Relaxed point defects in SiAs2Se4 (Cm)

Each is one defect in a periodic cell, named by the atoms that it adds and removes. Nearby atoms may have rearranged, and its site needn't be the most stable one. Unless it was free, the lattice is the bulk crystal's, which may come from another functional.

One interstitial Se atom (As16Se33Si8, charge -2), loosely relaxed in r2SCAN+rVV10:
57
Lattice="6.6592 -7.5556 0.0216 6.6592 7.5556 0.0216 -2.1681 0 12.4213" pbc="T T T"
Si 6.813 -3.831 0.09
Si 3.43 1.821 0.054
Si 10.163 1.959 0.12
Si 3.552 -1.916 0.204
Si 0.136 0.17 0.151
Si 6.892 3.884 0.206
Si 10.296 -1.811 0.355
Se 4.501 -3.779 1.609
Se 4.459 0.021 1.625
Se 4.395 3.823 1.645
Se 7.818 -5.556 1.74
Se 7.786 -1.889 1.701
Se 7.868 1.843 1.658
Se 7.905 5.631 1.688
Se 11.142 0.069 1.775
As 9.067 -3.654 3.322
As 5.8 -1.852 3.421
As 5.891 1.924 3.359
As 9.086 3.838 3.444
As 5.8 -5.651 3.549
As 2.476 0.05 3.477
As 9.071 0.076 3.45
As 5.825 5.716 3.501
Se 6.618 0.168 4.843
Se 3.383 1.823 4.782
Se 6.855 3.813 4.825
Se 6.571 -3.694 4.886
Se 3.355 -1.875 4.872
Se 10.064 -1.879 4.881
Se 0.033 -0.025 4.909
Se 9.993 1.871 4.917
As 2.44 3.676 7.073
Se 4.934 3.446 7.162
Se 7.266 -1.609 7.264
Se 11.013 -0.254 7.616
Se 4.386 -3.81 7.73
Se 1.125 -1.946 7.729
Se 0.975 1.633 7.737
Se 4.284 -0.043 7.762
Se 7.861 1.837 7.846
As 5.33 5.298 8.748
As 8.902 -0.597 8.873
As 5.495 -1.864 8.992
As 2.316 -3.723 9.073
As 2.339 -0.058 9.285
As 5.913 1.809 9.334
Se 2.765 4.497 9.299
As 5.797 -5.669 9.455
Se 6.656 -3.848 10.981
Se 3.398 -1.92 11.028
Se 6.664 -0.006 10.981
Se 3.339 1.777 11.047
Se 3.388 -5.703 11.114
Se -0.044 0.001 11.052
Se 6.729 3.757 11.069
Se 3.538 5.878 11.531
Si 4.566 0.059 12.397

One interstitial Se atom (As16Se33Si8, charge -4), relaxed in r2SCAN+rVV10:
57
Lattice="6.6592 -7.5556 0.0216 6.6592 7.5556 0.0216 -2.1681 0 12.4213" pbc="T T T"
Si 6.668 -0.048 0.023
Se 7.886 -5.566 1.32
Se 4.412 -3.782 1.328
Se 7.698 -1.894 1.262
Se 4.419 0.002 1.324
Se 11.138 0.135 1.315
Se 7.879 1.765 1.319
Se 4.475 3.636 1.294
Se 7.75 5.669 1.369
As 2.32 0.301 3.228
As 5.683 -5.517 3.273
As 5.698 1.737 3.288
As 8.995 3.513 3.307
As 5.422 -1.892 3.392
Se 4.892 5.665 3.549
As 9.033 -3.121 3.975
As 9.026 -0.652 3.989
Se 3.12 -1.899 4.565
Se 3.661 1.742 4.686
Se 10.333 2.012 4.72
Se 6.576 -3.559 4.782
Se 6.571 -0.228 4.799
Se 0.419 0.702 4.867
Se 7.078 3.08 4.905
As 6.748 5.681 4.926
Se 9.649 -1.898 5.959
Se 11.382 0.095 7.495
Se 4.7 3.668 7.495
Se 4.419 -3.792 7.576
Se 1.209 -1.917 7.61
Se 7.424 -1.91 7.622
Se 4.434 -0.023 7.581
Se 7.939 1.779 7.67
Se 1.301 1.981 7.655
As 5.578 -5.706 8.902
As 5.604 1.941 8.913
As 5.406 -1.896 8.971
As 5.739 5.675 8.976
As 2.26 -3.794 9.193
As 8.794 0.039 9.196
As 2.275 0.061 9.157
As 2.136 3.769 9.185
Se 3.369 -5.73 10.724
Se 0.054 -0.013 10.723
Se 3.371 1.944 10.726
Se 6.701 3.787 10.743
Se 6.78 -3.746 10.804
Se 3.264 -1.904 10.844
Se 6.78 -0.051 10.792
Se 3.422 5.661 10.885
Si 7.917 -1.892 12.233
Si 1.034 -1.884 12.267
Si 7.883 1.831 12.331
Si 1.226 1.931 12.303
Si 4.462 -3.685 12.413
Si 11.108 -0.037 12.444
Si 4.429 3.836 12.406

Si in place of one As atom (As15Se32Si9, charge +1), relaxed in r2SCAN+rVV10:
56
Lattice="6.6592 -7.5556 0.0216 6.6592 7.5556 0.0216 -2.1681 0 12.4213" pbc="T T T"
Si 6.854 -3.776 0.03
Si 3.499 -1.917 0.031
Si 0.194 0.001 0.005
Si 3.495 1.915 0.034
Si 6.864 3.773 0.035
Se 4.429 -3.73 1.516
Se 7.751 -1.891 1.524
Se 11.076 0.004 1.549
Se 7.755 1.91 1.526
Se 4.429 3.744 1.511
Se 7.768 -5.67 1.55
Se 4.459 0.011 1.583
Se 7.769 5.693 1.552
As 2.519 -0.007 3.336
As 5.752 -5.681 3.409
As 9.109 -3.819 3.414
As 5.804 -1.9 3.393
As 9.104 0.005 3.403
As 5.8 1.896 3.394
As 9.103 3.816 3.423
As 5.748 5.693 3.423
Se 6.695 -3.859 4.843
Se 3.377 -1.885 4.804
Se 9.985 -1.879 4.823
Se -0.031 0.015 4.82
Se 6.676 0.013 4.832
Se 3.377 1.909 4.801
Se 9.983 1.909 4.827
Se 6.693 3.882 4.855
Se 4.487 -3.816 7.644
Se 7.765 -1.909 7.624
Se 7.764 1.899 7.632
Se 4.371 -0.004 7.699
Se 11.118 -0.007 7.699
Se 4.497 3.81 7.655
Se 1.255 -1.707 7.783
Se 1.258 1.686 7.797
As 5.761 -1.927 9.035
As 5.78 -5.725 9.138
As 2.468 -3.8 9.08
As 9.092 -0.016 9.108
As 5.765 1.889 9.054
As 2.471 3.777 9.089
As 5.778 5.697 9.132
Si 2.474 -0.01 9.162
Se 3.373 -5.677 10.904
Se 6.712 -3.8 10.934
Se 3.34 -1.847 10.887
Se 0.059 0.004 10.918
Se 6.681 0.004 10.919
Se 3.34 1.859 10.886
Se 6.715 3.81 10.939
Se 3.372 5.682 10.904
Si 7.989 -1.886 12.444
Si 4.687 -0.005 12.434
Si 7.988 1.871 12.444

Si in place of one As atom (As15Se32Si9, charge -1), relaxed in r2SCAN+rVV10:
56
Lattice="6.6592 -7.5556 0.0216 6.6592 7.5556 0.0216 -2.1681 0 12.4213" pbc="T T T"
Si 6.853 -0.01 0.021
Si 10.192 1.895 0.044
Si 10.192 -1.895 0.051
Se 7.776 -5.656 1.545
Se 4.452 -3.777 1.544
Se 7.771 -1.88 1.548
Se 4.435 0.011 1.544
Se 4.447 3.805 1.547
Se 7.771 5.673 1.542
Se 11.115 0.016 1.566
Se 7.778 1.904 1.554
As 5.835 -5.653 3.379
As 9.149 -3.776 3.395
As 5.815 -1.886 3.398
As 2.464 -0.002 3.354
As 9.148 -0.001 3.384
As 5.823 1.886 3.391
As 9.154 3.771 3.389
As 5.825 5.647 3.374
Se 6.664 -3.74 4.834
Se 3.331 -1.863 4.801
Se 10.007 -1.866 4.823
Se 0.016 0.016 4.785
Se 6.668 0.022 4.818
Se 3.326 1.897 4.801
Se 10.006 1.898 4.819
Se 6.662 3.778 4.829
Se 4.403 -3.748 7.62
Se 7.746 -1.873 7.632
Se 7.751 1.874 7.642
Se 4.4 3.732 7.623
Se 1.115 -1.836 7.668
Se 4.384 -0.01 7.694
Se 11.096 -0.008 7.676
Se 1.107 1.828 7.664
As 5.725 -1.869 9.035
As 5.784 -5.692 9.11
As 2.434 -3.76 9.067
Si 2.35 -0.01 9.087
As 9.082 -0.025 9.087
As 5.731 1.846 9.05
As 2.439 3.717 9.066
As 5.786 5.666 9.1
Se 3.354 -5.664 10.911
Se 6.684 -3.781 10.923
Se 3.334 -1.861 10.882
Se 0.084 0.012 10.883
Se 6.668 0.007 10.902
Se 3.33 1.876 10.873
Se 6.683 3.795 10.923
Se 3.358 5.682 10.914
Si 4.677 -3.779 12.431
Si 1.365 -1.886 12.428
Si -1.965 -0.007 12.398
Si 1.353 1.887 12.421
Si 4.68 3.767 12.435

Si in place of one Se atom (As16Se31Si9, charge -2), loosely relaxed in r2SCAN+rVV10:
56
Lattice="6.6592 -7.5556 0.0216 6.6592 7.5556 0.0216 -2.1681 0 12.4213" pbc="T T T"
Si 10.182 1.89 0.049
Si 6.908 -3.825 0.052
Si 10.175 -1.907 0.054
Si 6.907 3.81 0.06
Se 7.761 -5.672 1.529
Se 4.431 -3.739 1.546
Se 4.427 3.771 1.544
Se 7.759 5.696 1.526
Se 7.8 -1.875 1.562
Se 4.447 0.01 1.556
Se 11.129 0.018 1.569
Se 7.798 1.906 1.561
As 2.466 -0.006 3.346
As 9.201 0.004 3.329
As 5.795 -5.637 3.391
As 9.16 -3.795 3.37
As 5.826 -1.865 3.378
As 5.819 1.864 3.381
As 9.175 3.786 3.364
As 5.78 5.627 3.397
Se 6.663 -3.736 4.826
Se 10.025 -1.868 4.808
Se 3.313 -1.838 4.802
Se -0.015 0.023 4.781
Se 6.666 0.025 4.798
Se 3.308 1.879 4.8
Se 10.028 1.923 4.81
Se 6.649 3.782 4.828
Se 4.324 -3.682 7.537
Se 4.326 3.678 7.547
Se 7.744 -1.897 7.597
Se 4.559 -0.001 7.631
Se 7.751 1.9 7.6
Se 1.083 -1.805 7.72
Se 11.08 -0.003 7.696
Se 1.084 1.798 7.726
As 5.674 -1.875 8.905
As 5.685 1.854 8.916
As 2.422 -3.749 8.978
As 2.42 3.713 8.982
As 9.139 -0.019 9.117
As 5.875 -5.852 9.335
As 2.253 -0.025 9.325
As 5.871 5.821 9.339
Se 3.357 -5.658 10.922
Se 3.344 -1.871 10.912
Si 0.13 0.002 10.883
Se 6.669 0.015 10.911
Se 3.342 1.889 10.905
Se 3.357 5.687 10.927
Se 6.706 -3.793 10.982
Se 6.701 3.816 10.98
Si -1.908 -0.014 12.313
Si 1.323 1.787 12.337
Si 1.325 -1.797 12.35
Si 4.72 -0.002 12.426

Si in place of one Se atom (As16Se31Si9, charge -4), loosely relaxed in r2SCAN+rVV10:
56
Lattice="6.6592 -7.5556 0.0216 6.6592 7.5556 0.0216 -2.1681 0 12.4213" pbc="T T T"
Si 6.55 0.072 0.028
Si 6.743 -3.899 0.056
Si 3.408 1.914 0.051
Se 7.764 1.881 1.314
Se 7.893 5.558 1.311
Se 7.826 -5.702 1.432
Se 4.484 -3.922 1.404
Se 4.419 0.036 1.396
Se 11.076 -0.038 1.412
Se 4.5 3.884 1.408
Se 7.73 -1.862 1.466
As 9.042 -0.068 3.286
As 5.783 -1.938 3.369
As 9.065 -3.671 3.456
As 5.599 1.992 3.491
As 8.976 3.636 3.556
As 6.135 6.354 3.928
As 5.823 -6.197 4.046
As 1.793 -0.252 4.034
Se 6.57 0.024 4.706
Se 6.797 -3.55 4.789
Se 9.903 -1.756 4.766
Se 6.861 3.617 4.829
Se 3.207 -2.131 4.947
Se 10.1 1.669 4.928
Se 3.545 2.222 4.861
Si 0.214 0.12 5.851
Se 1.132 1.852 7.426
Se 1.112 -1.856 7.485
Se 4.507 -3.869 7.576
Se 7.876 -1.857 7.645
Se 4.493 -0.025 7.569
Se 11.278 -0.011 7.552
Se 7.815 1.841 7.62
Se 4.51 3.901 7.586
As 5.691 -5.644 8.984
As 5.728 5.706 8.986
As 2.436 -3.769 9.098
As 2.507 -0.005 9.085
As 8.863 0.039 9.097
As 5.708 1.874 9.069
As 2.428 3.887 9.062
As 5.723 -1.922 9.161
Se 3.445 -1.904 10.726
Se 6.746 0.001 10.729
Se 3.431 -5.677 10.79
Se 6.745 -3.725 10.792
Se 0.081 0.001 10.797
Se 3.429 1.872 10.755
Se 6.775 3.722 10.784
Se 3.393 5.724 10.796
Si -1.879 -0.011 12.336
Si 1.22 -1.975 12.41
Si 7.989 -1.911 12.417
Si 7.947 1.86 12.426
Si 4.67 3.797 12.36

As in place of one Se atom (As17Se31Si8, charge -1), loosely relaxed in r2SCAN+rVV10:
56
Lattice="6.6592 -7.5556 0.0216 6.6592 7.5556 0.0216 -2.1681 0 12.4213" pbc="T T T"
Si 6.853 -3.8 0.031
Si 3.53 -1.865 0.042
Si 10.181 -1.901 0.037
Si 0.204 -0.006 0.004
Si 6.771 -0.002 0.034
Si 3.53 1.859 0.041
Si 10.179 1.89 0.035
Si 6.851 3.794 0.031
Se 7.771 -5.667 1.543
Se 4.416 -3.749 1.508
Se 7.748 -1.876 1.546
Se 4.417 0.012 1.483
Se 11.101 0.012 1.548
Se 7.748 1.901 1.544
Se 4.413 3.772 1.505
Se 7.769 5.688 1.542
As 5.814 -5.728 3.433
As 9.121 -3.776 3.387
As 5.778 -1.893 3.374
As 9.131 0 3.373
As 5.78 1.892 3.372
As 9.123 3.773 3.388
As 5.817 5.73 3.443
As 2.26 0 3.615
Se 6.656 -3.748 4.809
Se 9.99 -1.857 4.817
Se 6.634 0.019 4.799
Se 3.303 1.939 4.849
Se 9.991 1.893 4.817
Se 6.657 3.781 4.813
Se 3.303 -1.906 4.852
As 0.067 0.014 4.892
Se 4.425 -3.785 7.639
Se 1.082 -1.918 7.613
Se 7.759 -1.887 7.642
Se 4.431 -0.008 7.633
Se 11.083 -0.007 7.636
Se 1.082 1.903 7.613
Se 7.765 1.872 7.645
Se 4.424 3.772 7.637
As 5.76 -5.679 9.091
As 2.428 -3.797 9.06
As 5.766 -1.897 9.11
As 2.457 -0.019 9.082
As 9.077 -0.019 9.071
As 5.771 1.857 9.116
As 2.429 3.756 9.058
As 5.759 5.638 9.089
Se 3.346 -5.658 10.894
Se 6.676 -3.762 10.893
Se 3.361 -1.88 10.876
Se 0.008 0.006 10.865
Se 6.675 0.008 10.895
Se 3.365 1.891 10.872
Se 6.675 3.775 10.893
Se 3.347 5.671 10.894

Se in place of one Si atom (As16Se33Si7, charge +2), relaxed in r2SCAN+rVV10:
56
Lattice="6.6592 -7.5556 0.0216 6.6592 7.5556 0.0216 -2.1681 0 12.4213" pbc="T T T"
Si 3.497 1.925 0.022
Se 0.264 -0.293 0.117
Si 10.196 1.885 0.056
Se 7.867 5.546 1.34
Se 4.417 -3.715 1.502
Se 7.766 -1.808 1.535
Se 4.412 0.019 1.526
Se 7.733 1.926 1.507
Se 4.444 3.81 1.526
Se 7.83 -5.448 1.646
Se 11.003 0.04 1.609
As 9.036 -3.903 3.259
As 9.125 -0.035 3.276
As 5.792 1.802 3.276
As 5.721 -1.862 3.411
As 2.364 0.013 3.417
As 5.713 -5.591 3.477
As 8.988 3.788 3.542
As 5.625 5.731 3.59
Se 6.666 0.033 4.749
Se 6.67 -3.691 4.832
Se 10.147 -1.735 4.847
Se 3.289 1.852 4.757
Se 3.291 -1.754 4.877
Se -0.015 0.142 4.884
Se 9.977 2.044 4.86
Se 6.604 3.836 4.867
Se 4.701 0.054 7.546
Se 4.468 -3.756 7.612
Se 1.046 -1.963 7.62
Se 7.906 -1.836 7.635
Se 11.123 0.003 7.644
Se 1.051 1.82 7.609
Se 7.897 1.902 7.627
Se 4.503 3.747 7.659
As 5.73 -5.706 9.032
As 2.448 -3.848 9.048
As 5.771 -1.782 9
As 9.068 -0.033 8.994
As 5.755 1.756 8.986
As 2.187 -0.124 9.079
As 5.696 5.543 9.099
As 2.422 3.716 9.164
Se 0.302 0.056 10.773
Se 3.291 5.49 10.837
Se 3.383 -1.823 10.903
Se 6.698 -0.008 10.907
Se 3.401 1.92 10.912
Se 6.689 3.807 10.921
Se 3.374 -5.583 10.976
Se 6.692 -3.755 10.956
Si 4.622 3.662 12.294
Si 4.603 -3.781 12.422
Si 7.9 -1.979 12.439
Si 1.366 -1.936 12.405
Si 4.669 -0.045 12.431

Se in place of one Si atom (As16Se33Si7, charge -2), loosely relaxed in r2SCAN+rVV10:
56
Lattice="6.6592 -7.5556 0.0216 6.6592 7.5556 0.0216 -2.1681 0 12.4213" pbc="T T T"
Si 3.445 1.869 0.076
Si 10.14 2.071 0.119
Si 6.957 -3.777 0.191
Si 3.435 -1.895 0.154
Si 6.993 3.825 0.202
Se 7.745 -5.623 1.529
Se 4.433 -3.668 1.647
Se 7.868 -1.776 1.633
Se 4.48 0.041 1.605
Se 7.799 1.938 1.608
Se 4.437 3.755 1.567
Se 7.77 5.719 1.554
Se 11.087 0.083 1.691
As 2.493 0 3.341
As 9.242 -0.028 3.315
As 5.687 -5.691 3.443
As 9.058 -3.795 3.381
As 5.87 -1.824 3.437
As 5.798 1.851 3.429
As 9.094 3.813 3.399
As 5.731 5.649 3.442
Se 6.701 -3.715 4.826
Se 3.341 -1.781 4.793
Se -0.026 0.032 4.789
Se 3.312 1.942 4.809
Se 6.647 3.855 4.849
Se 10.011 -1.868 4.86
Se 6.693 0.107 4.85
Se 10.056 2.023 4.863
Se 4.343 -3.681 7.464
Se 1.004 -1.886 7.483
Se 1.051 1.746 7.507
Se 4.329 3.745 7.483
Se 7.714 -1.991 7.567
Se 4.729 0.014 7.644
Se 7.846 1.857 7.588
Se 11.206 -0.116 7.708
As 2.228 -3.727 8.66
As 2.225 3.663 8.757
As 5.652 -1.929 8.924
As 5.689 5.463 8.923
As 5.865 -5.937 9.054
As 5.843 1.706 9.055
As 9.281 -0.304 9.434
As 2.423 -0.049 9.526
Se 0.257 -0.034 10.765
Se 6.74 0.033 10.877
Se 3.355 5.164 10.877
Se 3.284 -5.022 11.036
Se 6.71 -3.759 11.034
Se 3.401 -1.821 11.035
Se 3.388 1.84 10.96
Se 6.735 3.821 11.073
Se 10.589 0.226 11.418
Si 4.666 0.015 12.339
Si 7.986 -2.095 12.446

Se in place of one Si atom (As16Se33Si7, charge -3, atomic moments summing to 0.7 μB), relaxed in r2SCAN+rVV10:
56
Lattice="6.6592 -7.5556 0.0216 6.6592 7.5556 0.0216 -2.1681 0 12.4213" pbc="T T T"
Se 6.643 -7.514 0.039
Si 6.803 -3.675 0.043
Si 3.468 1.916 0.046
Si 6.834 3.694 0.025
Se 4.492 -3.793 1.53
Se 7.805 -1.878 1.493
Se 4.483 -0.008 1.515
Se 7.826 1.861 1.521
Se 11.09 -0.024 1.593
Se 4.488 3.772 1.561
Se 7.941 5.502 1.622
Se 7.952 -5.487 1.681
As 9.036 -3.898 3.217
As 8.993 3.902 3.169
As 5.713 -1.781 3.427
As 2.314 0.021 3.439
As 5.777 1.838 3.386
As 5.65 -5.545 3.458
As 9.347 -0.015 3.491
As 5.67 5.645 3.505
Se 6.634 -3.743 4.819
Se 3.364 -1.879 4.775
Se 0.119 0.001 4.794
Se 6.689 -0.012 4.84
Se 3.35 1.872 4.784
Se 6.681 3.725 4.802
Se 10.291 -1.839 4.933
Se 10.241 1.823 4.877
Se 7.808 -1.887 7.629
Se 0.979 -1.81 7.565
Se 4.553 -0.028 7.558
Se 1.005 1.852 7.591
Se 7.822 1.863 7.618
Se 4.513 -3.869 7.662
Se 11.066 -0.03 7.67
Se 4.54 3.734 7.674
As 5.67 -1.737 8.97
As 2.021 -0.003 9.033
As 8.968 -0.013 8.983
As 5.641 1.846 8.971
As 5.674 5.669 9.017
As 5.697 -5.584 9.051
As 2.424 -3.867 9.177
As 2.388 3.835 9.304
Se 3.284 -5.539 10.76
Se 0.194 -0.046 10.824
Se 3.325 5.544 10.831
Se 6.751 -3.787 10.913
Se 3.415 -1.89 10.918
Se 6.705 -0.02 10.903
Se 3.398 1.876 10.915
Se 6.727 3.75 10.911
Si 1.302 -1.856 12.414
Si 7.927 -1.902 12.427
Si 4.595 -0.022 12.391
Si 7.923 1.96 12.372

Se in place of one As atom (As15Se33Si8, charge +1), loosely relaxed in r2SCAN+rVV10:
56
Lattice="6.6592 -7.5556 0.0216 6.6592 7.5556 0.0216 -2.1681 0 12.4213" pbc="T T T"
Si 3.562 -1.955 0.024
Si 6.869 -3.866 0.053
Si 10.182 -1.907 0.072
Si 10.177 1.868 0.065
Si 6.881 3.765 0.057
Se 4.431 -3.794 1.533
Se 7.767 -1.844 1.523
Se 4.603 -0.042 1.486
Se 7.717 1.916 1.502
Se 4.435 3.807 1.531
Se 7.776 5.633 1.488
Se 7.806 -5.681 1.558
Se 11.094 0.018 1.559
As 5.851 -5.724 3.423
As 9.145 -3.773 3.425
As 5.876 -1.937 3.372
Se 2.701 -0.261 3.363
As 9.092 0.017 3.375
As 9.067 3.658 3.359
As 5.792 5.713 3.435
As 5.678 1.922 3.479
Se 6.714 -3.779 4.833
Se 3.348 -1.988 4.796
Se 10.002 -1.745 4.797
Se -0.023 0.025 4.849
Se 6.635 0.035 4.819
Se 9.973 1.941 4.831
Se 6.672 3.821 4.825
Se 3.422 2.185 4.882
Se 4.41 -3.765 7.598
Se 1.089 -1.896 7.644
Se 7.739 -1.89 7.647
Se 4.439 0.024 7.636
Se 1.104 1.887 7.631
Se 4.433 3.835 7.638
Se 11.087 0.01 7.683
Se 7.732 1.903 7.652
As 2.372 -3.815 8.973
As 2.394 3.774 9.013
As 5.778 -5.712 9.109
As 5.736 -1.927 9.063
As 2.449 -0.01 9.12
As 5.732 1.883 9.09
As 5.742 5.641 9.102
As 9.129 -0.034 9.162
Se 3.345 -5.649 10.914
Se 6.691 -3.777 10.93
Se 3.364 -1.853 10.901
Se 0.027 0.023 10.894
Se 6.622 0.037 10.912
Se 3.345 1.916 10.881
Se 6.691 3.826 10.941
Se 3.328 5.701 10.904
Si -1.99 -0.009 12.396
Si 4.624 -0.038 12.407
Si 1.354 1.905 12.417

Se in place of one As atom (As15Se33Si8, charge -1), loosely relaxed in r2SCAN+rVV10:
56
Lattice="6.6592 -7.5556 0.0216 6.6592 7.5556 0.0216 -2.1681 0 12.4213" pbc="T T T"
Si 3.513 -1.884 0.031
Si 3.512 1.864 0.034
Si 10.194 -1.911 0.093
Si 0.308 -0.013 0.066
Si 6.852 -0.011 0.103
Si 10.172 1.895 0.101
Se 4.409 0.001 1.533
Se 7.799 -5.668 1.595
Se 4.461 -3.77 1.577
Se 7.769 -1.878 1.566
Se 11.104 0.006 1.584
Se 7.784 1.883 1.569
Se 4.455 3.776 1.573
Se 7.789 5.662 1.595
As 5.813 -5.664 3.369
As 9.139 -3.801 3.421
As 5.791 -1.859 3.394
As 2.395 -0.017 3.354
As 9.149 -0.003 3.4
As 5.789 1.847 3.392
As 9.159 3.779 3.421
As 5.795 5.631 3.386
Se 6.638 -3.722 4.792
Se 3.33 -1.901 4.821
Se 0.02 0.006 4.784
Se 6.722 0.017 4.808
Se 3.319 1.9 4.815
Se 6.628 3.734 4.8
Se 10.002 -1.868 4.851
Se 10.009 1.88 4.851
Se 0.875 -2.148 7.532
Se 4.777 -0.006 7.565
Se 0.897 2.153 7.561
Se 7.788 -1.902 7.718
Se 11.082 -0.017 7.706
Se 7.808 1.874 7.729
Se 4.416 3.739 7.748
Se 4.42 -3.777 7.75
Se 2.249 -0.027 7.876
As 5.767 -1.823 9.126
As 9.093 -0.024 9.08
As 5.775 1.792 9.141
As 5.696 5.564 9.138
As 5.716 -5.598 9.17
As 2.435 -3.816 9.23
As 2.423 3.754 9.233
Se 3.363 -5.653 10.948
Se 6.667 -3.775 10.949
Se 3.36 -1.885 10.949
Se 0.082 -0.007 10.937
Se 3.355 1.88 10.94
Se 6.715 -0.002 10.986
Se 6.67 3.774 10.957
Se 3.366 5.65 10.957
Si 4.568 -3.674 12.376
Si 4.585 3.668 12.387

Se in place of one As atom (As15Se33Si8, charge -3), relaxed in r2SCAN+rVV10:
56
Lattice="6.6592 -7.5556 0.0216 6.6592 7.5556 0.0216 -2.1681 0 12.4213" pbc="T T T"
Si 0.244 -0.015 0.024
Si 3.418 1.908 0.03
Si 10.208 -1.996 0.051
Si 6.908 -0.083 0.138
Si 10.273 1.872 0.182
Se 4.461 0.035 1.55
Se 7.838 -5.666 1.597
Se 4.491 -3.762 1.62
Se 7.833 -1.852 1.6
Se 11.151 -0.023 1.632
Se 7.812 1.884 1.613
Se 4.482 3.767 1.57
Se 7.883 5.691 1.64
As 5.818 -5.653 3.321
As 5.83 -1.794 3.324
As 2.448 -0.003 3.302
As 5.931 5.65 3.348
As 9.184 -3.802 3.443
As 9.147 -0.028 3.407
As 5.893 1.888 3.39
As 9.191 3.782 3.443
Se 6.652 -3.646 4.707
Se 3.367 -1.847 4.817
Se 0.059 -0.045 4.761
Se 6.748 0.038 4.849
Se 3.371 1.953 4.834
Se 10.023 -1.865 4.858
Se 10.071 1.883 4.858
Se 6.731 3.765 4.857
Se 6.903 -5.356 7.175
Se 4.243 -3.67 7.644
Se 10.987 -0.034 7.633
Se 1.045 -2.017 7.711
Se 7.889 -1.926 7.703
Se 4.742 -0.126 7.743
Se 7.843 1.849 7.689
Se 4.552 3.67 7.704
Se 2.101 1.013 8.035
As 5.28 -5.632 8.898
As 8.988 -0.174 8.995
As 5.815 1.69 9.018
As 2.273 -3.647 9.143
As 5.845 -1.828 9.132
As 2.588 3.196 9.064
As 5.799 5.496 9.227
Se 3.369 -1.867 10.947
Se 0.046 0.003 10.949
Se 6.707 -3.848 11.008
Se 6.739 -0.043 10.988
Se 3.457 1.883 11.047
Se 6.694 3.805 10.984
Se 3.369 5.587 10.981
Se 3.341 -5.655 11.062
Si 4.615 -3.784 12.355
Si 1.349 -1.814 12.41
Si 4.556 3.732 12.395

Se in place of one As atom (As15Se33Si8, charge -5), loosely relaxed in r2SCAN+rVV10:
56
Lattice="6.6592 -7.5556 0.0216 6.6592 7.5556 0.0216 -2.1681 0 12.4213" pbc="T T T"
Si 6.583 -0.057 0.022
Si 6.63 3.848 0.041
Si 6.647 -3.697 0.072
Si 3.393 1.745 0.069
Si 10.067 2.066 0.081
Se 7.87 -5.821 1.436
Se 7.909 -1.9 1.362
Se 11.13 -0.002 1.412
Se 7.886 1.999 1.437
Se 4.457 3.711 1.361
Se 7.704 5.654 1.357
Se 4.6 -3.724 1.479
Se 4.603 0.001 1.473
As 5.566 2.016 3.325
As 8.656 4.334 3.275
As 5.602 -5.847 3.414
As 8.979 -4.132 3.445
As 8.917 0.51 3.438
As 5.253 5.713 3.462
As 6.507 -1.854 4.194
Se 2.604 -1.105 4.199
Se 9.689 -1.939 4.716
Se -0.198 -0.202 4.701
Se 6.627 3.958 4.738
Se 3.609 1.844 4.775
Se 10.16 2.046 4.808
Se 6.983 -4.375 4.873
Se 6.945 0.558 4.908
Se 4.512 -1.979 5.363
Se 1.226 -1.984 7.554
Se 11.174 -0.063 7.583
Se 4.654 0.169 7.633
Se 1.25 1.722 7.626
Se 4.505 3.789 7.558
Se 4.695 -3.956 7.651
Se 7.827 -1.873 7.652
Se 7.953 1.952 7.703
As 5.583 -5.77 8.982
As 2.131 -3.701 9.03
As 5.476 5.675 9.016
As 5.71 -1.891 9.081
As 5.412 1.967 9.059
As 2.182 0.063 9.17
As 8.812 0.09 9.184
As 2.172 3.827 9.158
Se 6.77 -3.779 10.777
Se 0.168 -0.085 10.799
Se 6.768 0.005 10.797
Se 3.349 1.868 10.771
Se 3.426 5.623 10.763
Se 3.456 -5.68 10.859
Se 3.474 -1.901 10.934
Se 6.858 3.851 10.881
Si 1.303 -1.9 12.269
Si 7.682 -1.896 12.296
Si 10.996 0.149 12.422

Se in place of one As atom (As15Se33Si8, charge -7), relaxed in r2SCAN+rVV10:
56
Lattice="6.6592 -7.5556 0.0216 6.6592 7.5556 0.0216 -2.1681 0 12.4213" pbc="T T T"
Si 6.607 -0.003 0.042
Si 3.435 1.781 0.048
Si 10.108 1.878 0.061
Se 7.757 -1.882 1.345
Se 7.877 2.02 1.341
Se 4.376 3.836 1.34
Se 7.624 5.549 1.295
Se 7.899 -5.735 1.396
Se 4.618 -3.961 1.413
Se 11.067 -0.11 1.385
Se 4.648 0.122 1.486
As 8.967 -4.001 3.199
As 5.491 -5.88 3.424
As 5.746 2.279 3.447
As 8.811 0.181 3.47
Se 2.314 -0.302 3.606
As 2.855 -2.483 3.735
As 5.448 5.656 3.725
As 6.189 -2.041 4.279
Se 10.059 1.971 4.688
Se 6.871 -4.367 4.846
Se 9.484 -1.768 4.756
Se 3.678 2.287 4.754
Se 6.894 4.088 4.826
Se -0.201 -0.169 4.929
Se 6.767 0.56 4.869
Se 4.264 -2.043 5.613
Se 4.505 3.93 7.546
Se 4.698 -4.12 7.627
Se 7.729 -1.998 7.595
Se 1.177 -1.88 7.58
Se 11.121 0.004 7.601
Se 4.597 0.225 7.579
Se 1.282 1.708 7.658
Se 7.88 1.978 7.696
As 5.579 5.669 8.943
As 5.738 -2.115 9.022
As 5.574 1.817 9.045
As 5.54 -5.859 9.06
As 2.299 3.684 9.078
As 2.195 -3.871 9.174
As 8.84 -0.055 9.25
As 2.287 -0.005 9.152
Se 6.766 -3.843 10.738
Se 6.709 -0.056 10.734
Se 3.343 -5.732 10.767
Se 3.389 1.874 10.757
Se 6.822 3.83 10.823
Se 3.403 5.647 10.753
Se 3.423 -1.937 10.95
Se 0.235 -0.115 10.89
Si 1.286 -1.933 12.26
Si 4.464 -3.853 12.432
Si 7.675 -1.941 12.37
Si 4.557 3.768 12.402
Si 4.483 7.347 12.441
